Relaxed structures: P63/mmc Nb2AlC(0001) on Pmmn Cu3Al(100)

6 cells of Nb2AlC(0001) on 2 of Cu3Al(100), with [1-100] along [010]; the film is strained by −3.2% and −5.0% in the plane and +2.9% along its normal. The learned potential PET-MAD placed the film on the substrate, for up to three pairs of terminations. DFT then relaxed up to 6 Å on each side of the interface, with the rest of the substrate held and the rest of the film rigid, and the same atoms of each slab alone.

The interface (24 Al, 12 C, 36 Cu and 24 Nb atoms), relaxed in r2SCAN+rVV10:
96
Lattice="0 5.0961 0 -8.9964 0 0 0 0 38.4" pbc="T T F"
Al -5.239 2.546 6.785
Al -0.741 2.546 6.785
Cu -7.488 1.272 6.877
Cu -2.99 1.272 6.877
Cu -7.492 3.82 6.878
Cu -2.994 3.82 6.878
Cu -5.243 5.094 6.877
Cu -0.745 5.094 6.877
Al -8.262 0 8.941
Al -3.764 0 8.941
Cu -6.02 3.812 8.949
Cu -1.522 3.812 8.949
Cu -6.018 1.283 8.951
Cu -1.52 1.283 8.951
Cu -8.276 2.546 8.954
Cu -3.778 2.546 8.954
Cu -7.493 1.27 11.021
Cu -2.995 1.27 11.021
Al -5.253 2.549 11.023
Al -0.755 2.549 11.023
Cu -7.493 3.824 11.02
Cu -2.994 3.824 11.02
Cu -5.249 5.095 11.018
Cu -0.75 5.095 11.018
Al -8.267 0.024 13.098
Cu -6.011 1.275 13.099
Cu -1.542 1.286 13.098
Cu -8.256 2.548 13.099
Cu -3.755 2.557 13.098
Cu -6.04 3.814 13.098
Cu -1.513 3.824 13.099
Al -3.77 5.083 13.102
Cu -0.757 0.037 15.168
Cu -7.431 1.306 15.217
Cu -3.046 1.278 15.177
Al -0.732 2.527 15.176
Al -5.228 2.58 15.169
Cu -2.937 3.828 15.21
Cu -7.547 3.853 15.169
Cu -5.254 5.072 15.172
Cu -1.677 1.327 17.249
Cu -6.174 3.783 17.238
Al -8.236 0.129 17.28
Cu -5.814 1.254 17.269
Cu -8.255 2.536 17.344
Cu -3.753 2.644 17.332
Cu -1.322 3.86 17.258
Al -3.735 5.031 17.288
Nb -6.815 1.321 19.644
Nb -0.733 1.309 19.631
Nb -5.237 3.874 19.621
Nb -2.316 3.866 19.634
Nb -3.781 1.355 19.663
Nb -8.277 3.876 19.68
C -5.281 0.497 20.911
C -2.274 0.495 20.905
C -6.766 3.045 20.915
C -0.786 3.038 20.914
C -8.273 0.497 20.966
C -3.778 3.056 20.957
Nb -8.276 2.218 22.244
Nb -5.279 2.214 22.23
Nb -2.274 2.21 22.23
Nb -6.77 4.761 22.237
Nb -3.776 4.766 22.235
Nb -0.784 4.761 22.234
Al -6.776 1.375 24.535
Al -3.777 1.375 24.535
Al -0.778 1.375 24.535
Al -8.275 3.923 24.535
Al -5.276 3.923 24.535
Al -2.277 3.923 24.535
Nb -8.275 2.217 26.821
Nb -5.276 2.217 26.821
Nb -2.277 2.217 26.821
Nb -6.775 4.765 26.821
Nb -3.776 4.765 26.821
Nb -0.778 4.765 26.821
C -8.276 0.512 28.122
C -5.277 0.512 28.122
C -2.279 0.512 28.122
C -6.777 3.06 28.122
C -3.778 3.06 28.122
C -0.779 3.06 28.122
Nb -6.776 1.353 29.405
Nb -3.778 1.353 29.405
Nb -0.779 1.353 29.405
Nb -8.276 3.901 29.405
Nb -5.277 3.901 29.405
Nb -2.278 3.901 29.405
Al -8.275 2.196 31.677
Al -5.276 2.196 31.677
Al -2.277 2.196 31.677
Al -6.776 4.744 31.677
Al -3.777 4.744 31.677
Al -0.778 4.744 31.677

The strained slab of P63/mmc Nb2AlC(0001) alone (12 Al, 12 C and 24 Nb atoms), relaxed in r2SCAN+rVV10:
48
Lattice="0 5.0961 0 -8.9964 0 0 0 0 25.6" pbc="T T F"
Nb -6.781 1.345 6.788
Nb -3.782 1.345 6.788
Nb -0.783 1.345 6.788
Nb -8.28 3.893 6.788
Nb -5.281 3.893 6.788
Nb -2.282 3.893 6.788
C -8.28 0.514 8.05
C -5.281 0.514 8.05
C -2.282 0.514 8.05
C -6.78 3.062 8.05
C -3.782 3.062 8.05
C -0.783 3.062 8.05
Nb -8.28 2.232 9.358
Nb -5.281 2.232 9.358
Nb -2.282 2.232 9.358
Nb -6.781 4.78 9.358
Nb -3.782 4.78 9.358
Nb -0.783 4.78 9.358
Al -6.781 1.389 11.655
Al -3.782 1.389 11.655
Al -0.783 1.389 11.655
Al -8.28 3.937 11.655
Al -5.281 3.937 11.655
Al -2.282 3.937 11.655
Nb -8.28 2.231 13.941
Nb -5.281 2.231 13.941
Nb -2.282 2.231 13.941
Nb -6.78 4.779 13.941
Nb -3.782 4.779 13.941
Nb -0.783 4.779 13.941
C -8.281 0.526 15.242
C -5.282 0.526 15.242
C -2.284 0.526 15.242
C -6.782 3.074 15.242
C -3.783 3.074 15.242
C -0.784 3.074 15.242
Nb -6.782 1.367 16.526
Nb -3.783 1.367 16.526
Nb -0.784 1.367 16.526
Nb -8.281 3.915 16.526
Nb -5.282 3.915 16.526
Nb -2.283 3.915 16.526
Al -8.28 2.21 18.797
Al -5.281 2.21 18.797
Al -2.283 2.21 18.797
Al -6.781 4.758 18.797
Al -3.782 4.758 18.797
Al -0.783 4.758 18.797
